Relaxed surfaces of CaB2O4 (P21)

Miller indices refer to the conventional cell with roughly a = 7.5 Å, b = 7.7 Å, c = 4.5 Å, beta = 92.0°. A slab's termination, or an adsorbate's site, needn't be the most stable one. Unless it was free, the lattice is the bulk crystal's, which may come from another functional.

A (100) slab (16 B, 8 Ca and 32 O atoms), relaxed in r2SCAN with the first 22 atoms held:
56
Lattice="4.4424 0 0 0 7.6407 0 0 0 28.543" pbc="T T F"
Ca 0.558 7.623 11.531
O 3.821 5.472 12.632
B 2.835 1.268 12.703
B 0.808 5.054 12.724
O 3.694 2.447 12.893
O 1.476 1.483 13.186
O 1.589 6.216 13.229
O 3.454 0.117 13.365
B 3.033 6.35 13.51
B 0.545 2.518 13.634
O 1.031 3.895 13.601
Ca 2.918 3.754 14.948
O 3.389 5.983 14.909
Ca 0.691 7.574 15.023
O 0.219 2.163 15.062
B 3.063 6.339 16.337
O 2.577 0.075 16.37
B 0.575 2.53 16.461
O 0.154 3.937 16.607
O 2.019 2.396 16.743
O 2.132 5.304 16.785
O 4.357 6.267 17.078
O 0.692 2.313 7.548
O 3.601 6.012 7.479
Ca 3.184 3.766 7.642
Ca 0.716 0.044 7.869
B 3.267 6.278 8.847
O 2.765 0.062 8.943
B 0.866 2.526 8.968
O 0.359 3.898 9.261
O 2.326 5.261 9.335
O 2.306 2.408 9.38
O 0.107 6.234 9.717
B 3.059 1.215 9.822
O 0.082 1.528 9.79
B 0.988 5.074 9.875
Ca 3.287 3.823 11.063
O 2.739 0.859 11.234
O 1.165 4.688 11.34
B 2.81 1.228 17.247
O 4.237 1.651 17.339
B 0.766 5.087 17.26
Ca 3.023 3.782 18.47
O 2.468 0.845 18.643
O 0.862 4.668 18.7
Ca 0.332 0.012 18.958
B 2.636 1.227 20.145
B 0.593 5.016 20.127
O 3.574 5.388 20.151
O 3.555 2.357 20.27
O 1.369 6.182 20.531
B 2.72 6.388 20.545
O 1.29 1.499 20.596
B 0.444 2.575 20.635
O 3.204 0.022 20.738
O 0.884 3.833 20.881

A (001) slab (24 B, 12 Ca and 48 O atoms), relaxed in r2SCAN:
84
Lattice="7.4043 0 0 0 7.6407 0 0 0 27.7519" pbc="T T F"
O 0.738 5.883 7.33
O 0.704 1.549 7.567
O 4.664 1.451 7.581
O 4.66 6.15 7.582
Ca 2.903 7.601 7.841
Ca 6.498 7.574 7.795
O 4.399 3.81 8.065
B 1.212 5.154 8.301
B 1.258 2.382 8.413
B 4.803 2.493 8.38
B 4.825 5.112 8.381
O 0.98 3.769 8.643
O 2.254 1.848 9.282
O 2.025 5.814 9.298
O 5.317 2.376 9.704
O 5.326 5.241 9.708
O 7.247 6.716 10.058
O 5.01 7.621 10.133
B 1.256 6.393 10.434
Ca 3.37 3.904 10.5
B 5.804 6.461 10.471
B 4.937 1.312 10.694
B 2.218 1.391 10.681
Ca 6.991 3.803 10.719
O 1.907 7.606 10.953
O 3.564 1.651 11.194
O 1.266 2.26 11.408
O 1.229 5.342 11.492
O 5.789 1.465 11.896
O 5.792 6.12 11.909
O 5.184 3.777 12.168
O 3.527 5.455 12.225
Ca 0.073 0 12.506
B 4.95 5.15 12.638
B 2.107 5.171 12.664
Ca 3.537 0.03 12.776
B 5.781 2.602 12.832
B 1.225 2.626 12.855
O 7.214 2.962 13.146
O 2.043 3.799 13.151
O 1.719 1.455 13.653
O 1.833 6.199 13.671
O 5.07 2.379 14.081
O 5.185 5.276 14.098
O 7.094 6.783 14.606
O 4.86 7.619 14.601
B 1.123 6.423 14.92
B 5.679 6.446 14.897
Ca 3.367 3.85 14.976
B 1.954 1.329 15.114
B 4.796 1.351 15.088
Ca 6.83 3.82 15.246
O 3.376 1.635 15.527
O 1.72 7.598 15.584
O 1.112 2.3 15.843
O 1.114 5.285 15.856
O 5.675 1.522 16.26
O 5.637 6.08 16.344
O 3.339 5.471 16.558
O 4.997 3.785 16.799
Ca 7.318 7.623 17.033
B 1.967 5.132 17.058
B 4.685 5.211 17.071
Ca 3.534 0.084 17.252
B 1.1 2.641 17.281
B 5.648 2.573 17.318
O 1.894 3.8 17.619
O 7.061 2.895 17.693
O 1.578 1.42 18.044
O 1.587 6.196 18.048
O 4.879 1.993 18.454
O 4.649 5.669 18.47
O 5.923 7.589 19.109
B 5.646 6.202 19.339
B 2.079 1.291 19.371
B 2.101 6.313 19.372
B 5.692 1.334 19.451
O 2.505 7.63 19.687
Ca 4.001 3.781 19.911
Ca 0.406 3.753 19.957
O 2.244 2.33 20.17
O 2.24 5.271 20.171
O 6.199 5.369 20.185
O 6.166 2.062 20.422

A (100) slab (16 B, 8 Ca and 32 O atoms), relaxed in r2SCAN with the first 21 atoms held:
56
Lattice="4.4424 0 0 0 7.6407 0 0 0 28.7168" pbc="T T F"
O 0.219 2.163 11.531
O 2.577 0.075 12.839
B 3.063 6.339 12.806
B 0.575 2.53 12.93
O 0.154 3.937 13.075
O 2.019 2.396 13.211
O 2.132 5.304 13.254
O 4.357 6.267 13.547
B 2.8 1.234 13.716
B 0.773 5.089 13.737
O 4.23 1.652 13.808
Ca 3.05 3.802 14.909
O 2.437 0.861 15.107
O 0.893 4.682 15.201
Ca 0.28 7.623 15.399
O 3.543 5.472 16.5
B 2.557 1.268 16.571
B 0.53 5.054 16.592
O 3.416 2.447 16.761
O 1.198 1.483 17.054
O 1.311 6.216 17.097
O 2.828 1.127 7.655
Ca 3.112 3.75 7.686
O 1.053 4.673 7.728
Ca 0.544 7.615 8.025
B 2.803 1.3 9.091
B 0.774 5.011 9.1
O 3.76 5.468 9.069
O 3.617 2.502 9.463
O 1.393 1.479 9.569
O 1.544 6.218 9.64
O 3.412 0.12 9.777
B 2.986 6.357 9.945
B 0.507 2.531 10.106
O 1.022 3.895 10.052
Ca 2.893 3.763 11.434
O 3.353 5.997 11.356
Ca 0.678 7.569 11.462
O 3.168 0.115 17.257
B 2.745 6.337 17.38
B 0.27 2.522 17.492
O 0.763 3.901 17.475
O 3.08 5.951 18.777
O 4.383 2.176 18.902
Ca 2.641 3.704 18.878
Ca 0.398 7.556 18.935
B 0.327 2.4 20.345
B 2.782 6.201 20.253
O 2.212 7.539 20.413
O 1.78 2.209 20.528
O 1.834 5.16 20.629
B 2.662 1.164 20.721
O 4.364 3.762 20.661
B 0.477 5.007 20.767
O 4.094 6.101 20.864
O 3.979 1.381 21.016

A (010) slab (16 B, 8 Ca and 32 O atoms), relaxed in r2SCAN with the first 20 atoms held:
56
Lattice="4.4424 0 0 -0.2781 7.3991 0 0 0 29.7905" pbc="T T F"
B 3.078 5.961 11.748
O 2.715 7.352 12.121
O 3.732 2.079 12.865
O 2.855 5.084 12.907
Ca 0.836 0.245 13
Ca 0.969 3.737 13.049
B 3.311 2.224 14.272
B 3.342 5.051 14.284
O 1.868 1.943 14.407
O 0.192 5.792 14.355
O 3.667 3.623 14.64
O 4.099 1.346 15.151
O 2.41 5.499 15.319
B 1.051 5.982 15.534
B 1.086 1.438 15.568
O 1.449 0.047 15.941
O 1.309 2.315 16.727
O 0.432 5.32 16.685
Ca 3.328 7.154 16.82
Ca 3.196 3.662 16.869
O 4.112 1.641 7.722
O 2.366 5.498 7.687
O 1.4 0.064 8.216
B 0.843 1.375 8.24
B 1.276 6.034 8.162
Ca 3.32 3.606 8.752
O 0.386 5.374 9.014
O 1.471 2.252 9.146
Ca 3.292 7.162 9.179
B 0.86 2.376 10.515
B 0.838 5.145 10.48
O 4.046 1.567 10.561
O 2.269 5.449 10.577
O 0.449 3.769 10.763
O 0.055 6.04 11.323
O 1.788 1.952 11.536
B 3.139 1.43 11.718
B 0.845 2.35 18.124
B 0.849 5.178 18.093
O 4.001 1.602 18.196
O 2.29 5.486 18.173
O 0.513 3.78 18.489
O 0.052 6.059 18.954
O 1.794 1.921 19.15
B 3.13 1.376 19.349
B 3.065 5.985 19.324
O 2.711 7.35 19.732
O 2.74 5.093 20.462
O 3.765 2.023 20.569
Ca 0.904 0.112 20.81
Ca 0.994 3.63 20.779
B 3.507 4.914 21.618
B 2.975 2.385 21.684
O 0.117 5.636 21.917
O 1.864 1.772 22.008
O 3.303 3.648 22.208

A (110) slab (16 B, 8 Ca and 32 O atoms), relaxed in r2SCAN with the first 25 atoms held:
56
Lattice="4.4424 0 0 -0.2781 10.6361 0 0 0 25.1378" pbc="T T F"
B 0.575 10.565 10.514
O 1.171 3.054 10.649
O 2.297 0.028 10.81
O 1.589 5.475 10.943
O 3.821 4.526 11.033
Ca 3.328 2.219 11.051
B 3.033 5.767 11.052
Ca 0.691 7.699 11.288
B 0.808 4.289 11.389
O -0.212 10.544 11.756
B 2.8 10.181 11.981
O 2.577 8.738 12.157
O 3.389 6.477 12.313
O 1.031 4.067 12.825
B 3.063 7.726 13.091
O 2.715 0.245 13.239
O 3.694 2.534 13.324
O -0.086 8.19 13.673
B 0.545 3.101 13.807
Ca 2.918 4.902 13.892
B 2.835 1.555 14.007
O 2.132 7.294 14.133
Ca 0.28 10.452 14.061
O 1.476 2.046 14.205
B 0.773 7.476 14.629
O 1.085 9.7 7.645
O 2.758 4.554 8.046
O 3.761 8.072 8.059
Ca 3.085 10.515 8.228
O 0.125 3.1 8.42
B 3.174 3.333 8.363
B 0.63 8.763 8.509
Ca 0.63 5.361 8.577
O 2.378 2.233 8.737
B 2.93 7.461 8.944
O 1.565 7.565 8.916
B 1.011 2.352 9.327
O 0.431 1.057 9.619
O 0.188 9.324 9.825
O 3.496 6.636 9.917
O 0.123 6.213 14.928
O 0.208 3.849 15.105
O 3.445 1.151 15.298
B 0.517 5.083 15.813
O 0.941 8.149 16.036
O 1.944 5.287 16.132
O 3.561 9.527 16.172
B 0.477 9.45 16.314
O 1.273 10.531 16.303
Ca 3.084 7.298 16.402
B 3.057 0.26 16.47
B 2.815 4.48 16.941
O 4.1 5.121 17.021
Ca 0.355 2.245 17.055
O 2.492 3.348 17.464
O 3.394 0.708 17.674
